Relaxed crystal structures

HfVO4F (P4/n), relaxed in r2SCAN+rVV10:
{"group": "P4/n", "origin": 2, "cell": {"a": 6.673, "c": 4.189}, "sites": [["V", "2a", 0.25, 0.75, 0], ["Hf", "2c", 0.25, 0.25, 0.2751], ["F", "2c", 0.25, 0.25, 0.7579], ["O", "8g", 0.3113, 0.5477, 0.229]]}

KPdVO4 (P4/n), relaxed in r2SCAN+rVV10:
{"group": "P4/n", "origin": 2, "cell": {"a": 6.126, "c": 6.223}, "sites": [["V", "2a", 0.25, 0.75, 0], ["Pd", "2c", 0.25, 0.25, 0.1638], ["K", "2c", 0.25, 0.25, 0.6571], ["O", "8g", 0.3547, 0.5563, 0.1722]]}

KPdVO4 (P-1), relaxed in r2SCAN+rVV10:
{"group": "P-1", "cell": {"a": 6.155, "b": 6.231, "c": 5.987, "alpha": 81.1, "beta": 64.46, "gamma": 88.53}, "sites": [["V", "2i", 0.2508, 0.7434, 0.0099], ["Pd", "2i", 0.1564, 0.2252, 0.2034], ["K", "2i", 0.3897, 0.2585, 0.6197], ["O", "2i", 0.2577, 0.5222, 0.2176], ["O", "2i", 0.8459, 0.3251, 0.2027], ["O", "2i", 0.0706, 0.9218, 0.1927], ["O", "2i", 0.4709, 0.1307, 0.1886]]}

KPdVO4 (C2/m), relaxed in r2SCAN+rVV10:
{"group": "C2/m", "cell": {"a": 8.807, "b": 9.511, "c": 6.651, "beta": 127.08}, "sites": [["K", "4g", 0, 0.193, 0], ["Pd", "4i", 0.2824, 0, 0.674], ["V", "4h", 0, 0.2526, 0.5], ["O", "8j", 0.1002, 0.3519, 0.3983], ["O", "8j", 0.1669, 0.1478, 0.7558]]}

KPtVO4 (C2/m), relaxed in r2SCAN+rVV10:
{"group": "C2/m", "cell": {"a": 8.86, "b": 9.445, "c": 6.667, "beta": 126.73}, "sites": [["K", "4g", 0, 0.1919, 0], ["Pt", "4i", 0.2834, 0, 0.6727], ["V", "4h", 0, 0.2507, 0.5], ["O", "8j", 0.0971, 0.3516, 0.3952], ["O", "8j", 0.1694, 0.1475, 0.7572]]}

KPtVS4 (P42/mnm), relaxed in r2SCAN+rVV10:
{"group": "P4_2/mnm", "cell": {"a": 8.04, "c": 11.004}, "sites": [["K", "4d", 0, 0.5, 0.25], ["Pt", "2a", 0, 0, 0], ["Pt", "2b", 0, 0, 0.5], ["V", "4f", 0.2498, 0.2498, 0], ["S", "8i", 0.2889, 0.985, 0], ["S", "8j", 0.3623, 0.3623, 0.1575]]}

KNiVS4 (P42/mnm), relaxed in r2SCAN+rVV10:
{"group": "P4_2/mnm", "cell": {"a": 7.844, "c": 11.007}, "sites": [["K", "4d", 0, 0.5, 0.25], ["Ni", "2a", 0, 0, 0], ["Ni", "2b", 0, 0, 0.5], ["V", "4f", 0.2498, 0.2498, 0], ["S", "8i", 0.2794, 0.9788, 0], ["S", "8j", 0.3701, 0.3701, 0.1521]]}

KNiVS4 (P42/mnm), relaxed in r2SCAN+U+rVV10:
{"group": "P4_2/mnm", "cell": {"a": 7.886, "c": 10.977}, "sites": [["K", "4d", 0, 0.5, 0.25], ["Ni", "2a", 0, 0, 0], ["Ni", "2b", 0, 0, 0.5], ["V", "4f", 0.2497, 0.2497, 0], ["S", "8i", 0.279, 0.9802, 0], ["S", "8j", 0.3695, 0.3695, 0.1524]]}

KPtVO4 (P42/mnm), relaxed in r2SCAN+rVV10:
{"group": "P4_2/mnm", "cell": {"a": 7.2, "c": 9.31}, "sites": [["K", "4d", 0, 0.5, 0.25], ["Pt", "2a", 0, 0, 0], ["Pt", "2b", 0, 0, 0.5], ["V", "4f", 0.2496, 0.2496, 0], ["O", "8i", 0.2821, 0.011, 0], ["O", "8j", 0.3528, 0.3528, 0.148]]}

K2Pt2V2OS7 (Pmn21), relaxed in r2SCAN+rVV10:
{"group": "Pmn2_1", "cell": {"a": 10.814, "b": 8.191, "c": 7.661}, "sites": [["K", "4b", 0.2365, 0.7571, 0.48], ["Pt", "2a", 0, 0.776, 0.0113], ["Pt", "2a", 0, 0.2691, 0.5097], ["V", "2a", 0, 1.0172, 0.2585], ["V", "2a", 0, 0.521, 0.7691], ["O", "2a", 0, 0.8107, 0.2832], ["S", "2a", 0, 0.0602, 0.9796], ["S", "2a", 0, 0.4939, 0.0482], ["S", "2a", 0, 0.779, 0.7152], ["S", "4b", 0.1616, 0.1282, 0.3745], ["S", "4b", 0.1595, 0.412, 0.6465]]}

K2Pd2V2OS7 (P21), relaxed in r2SCAN+U+rVV10:
{"group": "P2_1", "cell": {"a": 8.36, "b": 7.55, "c": 10.819, "beta": 102.53}, "sites": [["K", "2a", 0.2183, 0, 0.043], ["K", "2a", 0.246, 0.857, 0.4898], ["Pd", "2a", 0.1651, 0.3427, 0.2536], ["Pd", "2a", 0.3158, 0.3279, 0.7509], ["V", "2a", 0.0668, 0.5847, 0.7432], ["V", "2a", 0.4215, 0.5803, 0.2394], ["O", "2a", 0.1386, 0.0685, 0.2727], ["S", "2a", 0.1173, 0.868, 0.7568], ["S", "2a", 0.1417, 0.4715, 0.5815], ["S", "2a", 0.1653, 0.642, 0.2253], ["S", "2a", 0.1931, 0.4438, 0.9087], ["S", "2a", 0.4347, 0.2059, 0.5946], ["S", "2a", 0.4421, 0.2978, 0.2532], ["S", "2a", 0.4954, 0.1896, 0.919]]}

NbVO5 (P4/n), relaxed in r2SCAN+U+rVV10:
{"group": "P4/n", "origin": 2, "cell": {"a": 6.635, "c": 4.06}, "sites": [["V", "2a", 0.25, 0.75, 0], ["Nb", "2c", 0.25, 0.25, 0.3076], ["O", "2c", 0.25, 0.25, 0.7436], ["O", "8g", 0.2993, 0.5431, 0.2361]]}

TiNbV2O9F (P4/n), relaxed in r2SCAN+U+rVV10:
{"group": "P4/n", "origin": 2, "cell": {"a": 6.562, "c": 8.051}, "sites": [["V", "4f", 0.25, 0.75, 0.2436], ["Nb", "2c", 0.25, 0.25, 0.4077], ["O", "2c", 0.25, 0.25, 0.6296], ["Ti", "2c", 0.25, 0.25, 0.8805], ["F", "2c", 0.25, 0.25, 0.1163], ["O", "8g", 0.3025, 0.5411, 0.3651], ["O", "8g", 0.301, 0.54, 0.8715]]}

TiNbV2O9Cl (P4/n), relaxed in r2SCAN+U+rVV10:
{"group": "P4/n", "origin": 2, "cell": {"a": 6.582, "c": 9.041}, "sites": [["V", "4f", 0.25, 0.75, 0.2668], ["Nb", "2c", 0.25, 0.25, 0.4228], ["O", "2c", 0.25, 0.25, 0.6205], ["Ti", "2c", 0.25, 0.25, 0.8445], ["Cl", "2c", 0.25, 0.25, 0.1029], ["O", "8g", 0.286, 0.54, 0.3781], ["O", "8g", 0.2827, 0.541, 0.8387]]}

TiNbV2O9I (P4/n), relaxed in r2SCAN+rVV10:
{"group": "P4/n", "origin": 2, "cell": {"a": 6.596, "c": 10.072}, "sites": [["V", "4f", 0.25, 0.75, 0.2885], ["Nb", "2c", 0.25, 0.25, 0.4335], ["O", "2c", 0.25, 0.25, 0.6096], ["Ti", "2c", 0.25, 0.25, 0.8155], ["I", "2c", 0.25, 0.25, 0.0809], ["O", "8g", 0.2771, 0.5383, 0.3878], ["O", "8g", 0.2742, 0.5404, 0.8059]]}

TiTaV2O9I (P4/n), relaxed in r2SCAN+rVV10:
{"group": "P4/n", "origin": 2, "cell": {"a": 6.616, "c": 9.956}, "sites": [["V", "4f", 0.25, 0.75, 0.2865], ["Ta", "2c", 0.25, 0.25, 0.4302], ["O", "2c", 0.25, 0.25, 0.6105], ["Ti", "2c", 0.25, 0.25, 0.8128], ["I", "2c", 0.25, 0.25, 0.085], ["O", "8g", 0.2705, 0.5379, 0.3871], ["O", "8g", 0.2681, 0.5406, 0.8087]]}
